Relaxed surfaces of IrPd4Li3Cd4In4 (Fm-3m)

Miller indices refer to the conventional cell with roughly a = 13.0 Å. A slab's termination, or an adsorbate's site, needn't be the most stable one. Unless it was free, the lattice is the bulk crystal's, which may come from another functional.

A (110) slab (24 Cd, 24 In, 6 Ir, 18 Li and 24 Pd atoms), relaxed in r2SCAN+rVV10 with the first 32 atoms held:
96
Lattice="9.1428 0 0 0 12.9298 0 0 0 25.8416" pbc="T T F"
Li 2.253 0 11.828
Li 6.89 0 11.828
Cd 0 1.6 11.817
In 4.571 1.628 11.812
Pd 2.286 3.232 11.794
Pd 6.857 3.232 11.794
In 0 4.836 11.777
Cd 4.571 4.865 11.772
Li 2.319 6.465 11.761
Li 6.824 6.465 11.761
In 0 8.093 11.777
Cd 4.571 8.065 11.772
Pd 2.286 9.697 11.794
Pd 6.857 9.697 11.794
Cd 0 11.33 11.817
In 4.571 11.301 11.812
Ir 0 0 14.08
Pd 4.571 0 14.08
Cd 2.263 1.6 14.08
Cd 6.88 1.6 14.08
Li 0 3.186 14.08
Pd 4.571 3.232 14.08
In 2.303 4.836 14.08
In 6.84 4.836 14.08
Ir 0 6.465 14.08
Pd 4.571 6.465 14.08
In 2.303 8.093 14.08
In 6.84 8.093 14.08
Li 0 9.744 14.08
Pd 4.571 9.697 14.08
Cd 2.263 11.33 14.08
Cd 6.88 11.33 14.08
Li 2.271 0 6.3
Li 6.872 0 6.3
Li 2.241 6.465 6.992
Li 6.902 6.465 6.992
In 4.571 1.548 7.161
Cd 0 1.557 7.183
In 0 4.64 7.199
In 0 8.29 7.199
Cd 0 11.372 7.183
In 4.571 11.382 7.161
Pd 2.321 3.147 7.315
Pd 6.822 3.147 7.315
Cd 4.571 4.769 7.274
Cd 4.571 8.16 7.274
Pd 2.321 9.783 7.315
Pd 6.822 9.783 7.315
In 2.282 1.562 9.449
In 6.86 1.562 9.449
In 2.282 11.368 9.449
In 6.86 11.368 9.449
Li 4.571 3.228 9.5
Cd 2.289 4.873 9.465
Cd 6.854 4.873 9.465
Pd 0 6.465 9.465
Ir 4.571 6.465 9.497
Cd 2.289 8.057 9.465
Cd 6.854 8.057 9.465
Li 4.571 9.702 9.5
Pd 0 0 9.556
Pd 0 3.167 9.61
Pd 0 9.762 9.61
Ir 4.571 0 9.705
Cd 0 1.561 16.299
In 4.571 1.701 16.345
In 0 4.83 16.345
In 0 8.1 16.345
In 4.571 11.229 16.345
Cd 0 11.369 16.299
Li 2.3 0 16.368
Li 6.843 0 16.368
Pd 2.256 3.243 16.4
Pd 6.887 3.243 16.4
Cd 4.571 4.791 16.399
Cd 4.571 8.138 16.399
Pd 2.256 9.687 16.4
Pd 6.887 9.687 16.4
Li 2.365 6.465 16.502
Li 6.778 6.465 16.502
Ir 4.571 0 18.392
Pd 0 3.15 18.475
Pd 0 6.465 18.455
Ir 4.571 6.465 18.459
Pd 0 9.78 18.475
Pd 0 0 18.57
In 2.272 1.579 18.799
In 6.871 1.579 18.799
Cd 2.281 4.895 18.812
Cd 6.862 4.895 18.812
Cd 2.281 8.035 18.812
Cd 6.862 8.035 18.812
In 2.272 11.35 18.799
In 6.871 11.35 18.799
Li 4.571 3.284 19.072
Li 4.571 9.645 19.072

A (111) slab (16 Cd, 16 In, 4 Ir, 12 Li and 16 Pd atoms), relaxed in r2SCAN+rVV10 with the first 28 atoms held:
64
Lattice="9.1428 0 0 -4.5714 7.9179 0 0 0 29.283" pbc="T T F"
Cd 0 0 11.801
In -2.268 3.969 11.822
In 2.268 3.969 11.822
In 0 7.898 11.822
Pd 0 2.639 12.762
Ir 4.571 2.639 12.762
Pd -2.286 6.598 12.762
Pd 2.286 6.598 12.762
In 2.268 1.31 13.702
In 6.874 1.31 13.702
Cd 0 5.279 13.723
In 4.571 5.299 13.702
Pd 0 0 14.628
Li -2.253 3.978 14.655
Li 2.253 3.978 14.655
Li 0 7.88 14.655
In 4.571 2.639 15.582
Cd 0 2.665 15.57
Cd -2.263 6.585 15.57
Cd 2.263 6.585 15.57
Pd 2.286 1.32 16.494
Pd 6.857 1.32 16.494
Ir 0 5.279 16.494
Pd 4.571 5.279 16.494
In 0 0 17.406
Cd -2.263 3.972 17.418
Cd 2.263 3.972 17.418
Cd 0 7.892 17.418
Li 0 2.451 7.166
Li -2.449 6.693 7.166
Li 2.449 6.693 7.166
In 0 5.279 8.099
Cd 2.33 1.345 8.205
Cd 6.813 1.345 8.205
Cd 4.571 5.228 8.205
Ir 0 0 8.947
Pd -2.251 3.979 9.073
Pd 2.251 3.979 9.073
Pd 0 7.877 9.073
In 4.571 2.639 9.816
Cd 0 2.596 9.95
Cd -2.323 6.62 9.95
Cd 2.323 6.62 9.95
Li 2.289 1.321 10.913
Li 6.854 1.321 10.913
Pd 0 5.279 10.944
Li 4.571 5.275 10.913
Li 0 2.628 18.344
Li -2.295 6.604 18.344
Li 2.295 6.604 18.344
Pd 4.571 2.639 18.37
Cd 0 5.279 19.122
In 2.314 1.336 19.401
In 6.828 1.336 19.401
In 4.571 5.245 19.401
Ir 0 0 20.124
Pd -2.255 3.976 20.242
Pd 2.255 3.976 20.242
Pd 0 7.883 20.242
In 0 2.562 21.247
Cd 4.571 2.639 21.183
In -2.353 6.637 21.247
In 2.353 6.637 21.247
Pd 0 5.279 21.673

A (331) slab (32 Cd, 32 In, 8 Ir, 24 Li and 32 Pd atoms), relaxed in r2SCAN+rVV10 with the first 48 atoms held:
128
Lattice="9.1428 0 0 4.5714 19.9262 0 0 0 25.9109" pbc="T T F"
Pd 2.286 3.671 10.909
Pd 6.857 3.671 10.909
Ir 4.571 13.634 10.909
Pd 9.143 13.634 10.909
In 4.571 2.105 11.26
Cd 9.143 2.077 11.261
In 6.874 12.049 11.282
In 11.411 12.049 11.282
Li 2.253 0.517 11.618
Li 6.89 0.517 11.618
Li 4.571 10.442 11.661
Pd 9.143 10.487 11.65
Cd 2.308 8.899 12.025
Cd 6.834 8.899 12.025
Cd 4.571 18.888 11.995
In 9.143 18.862 12.007
Ir 4.571 7.341 12.392
Pd 9.143 7.341 12.392
Pd 6.857 17.304 12.392
Pd 11.428 17.304 12.392
Cd 2.308 5.784 12.759
Cd 6.834 5.784 12.759
In 4.571 15.747 12.777
Cd 9.143 15.721 12.788
Li 4.571 4.241 13.123
Pd 9.143 4.195 13.133
Li 6.89 14.166 13.166
Li 11.395 14.166 13.166
In 2.268 2.634 13.501
In 6.874 2.634 13.501
In 4.571 12.577 13.524
Cd 9.143 12.606 13.523
Ir 4.571 1.049 13.875
Pd 9.143 1.049 13.875
Pd 6.857 11.012 13.875
Pd 11.428 11.012 13.875
Cd 4.571 9.418 14.227
In 9.143 9.447 14.226
In 6.84 19.39 14.249
In 11.446 19.39 14.249
Li 2.319 7.858 14.584
Li 6.824 7.858 14.584
Pd 4.571 17.829 14.616
Li 9.143 17.783 14.627
Cd 4.571 6.303 14.962
In 9.143 6.277 14.973
Cd 6.88 16.24 14.991
Cd 11.406 16.24 14.991
Li 9.14 9.438 7.14
Li 6.701 19.475 7.213
Li 11.574 19.474 7.21
In 2.294 7.776 7.533
In 6.841 7.775 7.532
Pd 4.568 9.244 7.542
Cd 4.567 17.746 7.739
In 9.138 17.746 7.678
Li 6.876 12.907 7.836
Li 11.401 12.904 7.841
Li 9.14 2.81 8.121
Pd 4.568 6.278 8.066
Pd 6.844 16.218 8.094
Pd 11.433 16.22 8.095
In 2.26 4.717 8.187
In 6.877 4.722 8.193
Ir 9.141 6.387 8.22
In 4.568 14.654 8.172
Cd 9.139 14.657 8.268
Pd 4.571 3.31 8.814
In 4.569 11.59 8.944
Cd 2.306 1.616 9
Cd 6.834 1.614 9
Cd 9.139 11.609 9.011
Pd 6.846 10.03 9.324
Pd 11.436 10.034 9.324
Pd 4.567 0.034 9.432
Ir 9.141 0.062 9.361
In 9.142 8.511 9.834
Cd 6.828 18.394 9.8
Cd 11.453 18.396 9.799
Cd 4.568 8.359 9.95
Li 2.259 6.787 10.225
Li 6.881 6.788 10.227
Li 4.571 16.722 10.219
Pd 9.143 16.741 10.283
In 6.864 15.117 10.507
In 11.422 15.117 10.506
In 9.142 5.143 10.572
Cd 4.572 5.295 10.619
Pd 2.302 4.745 15.391
Pd 6.841 4.744 15.392
Pd 4.573 14.698 15.361
Ir 9.142 14.686 15.361
In 4.571 3.185 15.666
Cd 9.143 3.235 15.671
Cd 6.853 13.166 15.726
Cd 11.431 13.168 15.726
Pd 4.569 11.479 16.011
Li 9.143 11.597 16.02
Li 2.251 1.651 16.144
Li 6.892 1.654 16.146
In 2.309 9.89 16.507
In 6.835 9.891 16.508
Cd 4.572 19.907 16.55
In 9.144 19.841 16.588
Ir 9.143 8.309 16.733
Pd 4.572 8.341 16.829
Pd 6.862 18.355 16.791
Pd 11.425 18.354 16.792
Cd 9.143 16.812 17.174
In 4.572 16.879 17.251
Pd 4.571 5.261 17.445
In 2.316 6.881 17.39
In 6.825 6.882 17.389
Li 6.86 15.245 17.798
Li 11.426 15.245 17.804
Li 9.142 5.26 17.894
Cd 9.143 13.552 17.922
In 4.571 13.512 18.03
Pd 4.57 2.12 18.087
Ir 9.141 2.232 18.07
Cd 2.315 3.734 18.132
Cd 6.827 3.735 18.136
Pd 6.887 12 18.171
Pd 11.4 12 18.169
In 9.145 10.38 18.546
Cd 2.158 0.646 18.605
Cd 6.983 0.646 18.604
Cd 4.572 10.469 18.644

A (311) slab (24 Cd, 24 In, 6 Ir, 18 Li and 24 Pd atoms), relaxed in r2SCAN+rVV10 with the first 36 atoms held:
96
Lattice="9.1428 0 0 -4.5714 15.1615 0 0 0 27.0077" pbc="T T F"
Cd 2.263 0.682 11.59
Cd 6.88 0.682 11.59
In 0 8.249 11.579
Cd 4.571 8.256 11.552
Li 4.571 5.533 12.021
Pd 0 5.513 12.063
Li -2.319 13.124 12.077
Li 2.319 13.124 12.077
In 4.571 2.746 12.532
Cd 0 2.729 12.555
In -2.303 10.332 12.561
In 2.303 10.332 12.561
Ir 0 0 13.038
Pd 4.571 0 13.038
Pd -2.286 7.581 13.038
Pd 2.286 7.581 13.038
In 2.268 4.829 13.514
In 6.874 4.829 13.514
In 0 12.415 13.543
Cd 4.571 12.432 13.52
Li 2.253 2.038 13.998
Li 6.89 2.038 13.998
Pd 4.571 9.648 14.012
Li 0 9.628 14.055
Cd 0 6.905 14.524
In 4.571 6.912 14.496
Cd -2.308 14.479 14.485
Cd 2.308 14.479 14.485
Pd 0 4.135 14.987
Ir 4.571 4.135 14.987
Pd -2.286 11.716 14.987
Pd 2.286 11.716 14.987
Cd 0 1.365 15.45
In 4.571 1.357 15.478
Cd -2.263 8.952 15.489
Cd 2.263 8.952 15.489
Li 1.635 4.626 7.429
Li 7.508 4.626 7.429
In 4.571 14.946 7.644
Ir 0 2.416 7.831
Cd 2.369 7.535 7.799
Cd 6.773 7.535 7.799
Pd 4.571 12.423 8.517
In 2.471 1.952 8.587
In 6.671 1.952 8.587
In 0 9.627 8.611
Cd 4.571 9.629 8.57
Pd 0 6.944 9.074
Ir 4.571 6.947 9.211
Pd -2.343 14.423 9.232
Pd 2.343 14.423 9.232
Cd 4.571 4.207 9.394
In -2.172 11.686 9.422
In 2.172 11.686 9.422
In 0 4.233 9.706
Pd 4.571 1.355 10.108
Li 0 1.374 10.157
Li -2.32 8.937 10.159
Li 2.32 8.937 10.159
Cd 2.3 6.155 10.534
Cd 6.843 6.155 10.534
In 0 13.793 10.461
Cd 4.571 13.799 10.748
Pd 2.351 3.439 11.118
Pd 6.792 3.439 11.118
Pd 4.571 10.985 11.07
Ir 0 11.069 11.105
Pd 0 13.78 15.879
Li 4.571 13.833 15.885
Li 2.339 6.13 15.982
Li 6.803 6.13 15.982
Cd 0 10.967 16.388
In 2.361 3.332 16.474
In 6.782 3.332 16.474
In 4.571 11.032 16.454
Pd 4.571 8.317 16.908
Pd 2.301 0.658 16.971
Pd 6.842 0.658 16.971
Ir 0 8.266 16.956
Cd 0 5.57 17.302
In -2.298 13.12 17.507
In 2.298 13.12 17.507
Pd 0 2.883 17.744
In 4.571 5.618 17.655
Li -2.494 10.375 18.196
Li 2.494 10.375 18.196
Cd 2.311 7.552 18.323
Cd 6.832 7.552 18.323
In 0 0.277 18.356
Cd 0 15.083 18.383
Li 4.571 2.858 18.541
Pd 2.219 4.822 18.618
Pd 6.924 4.822 18.618
Pd 0 12.344 18.648
Cd 0 9.723 19.229
Li 0 6.466 19.796
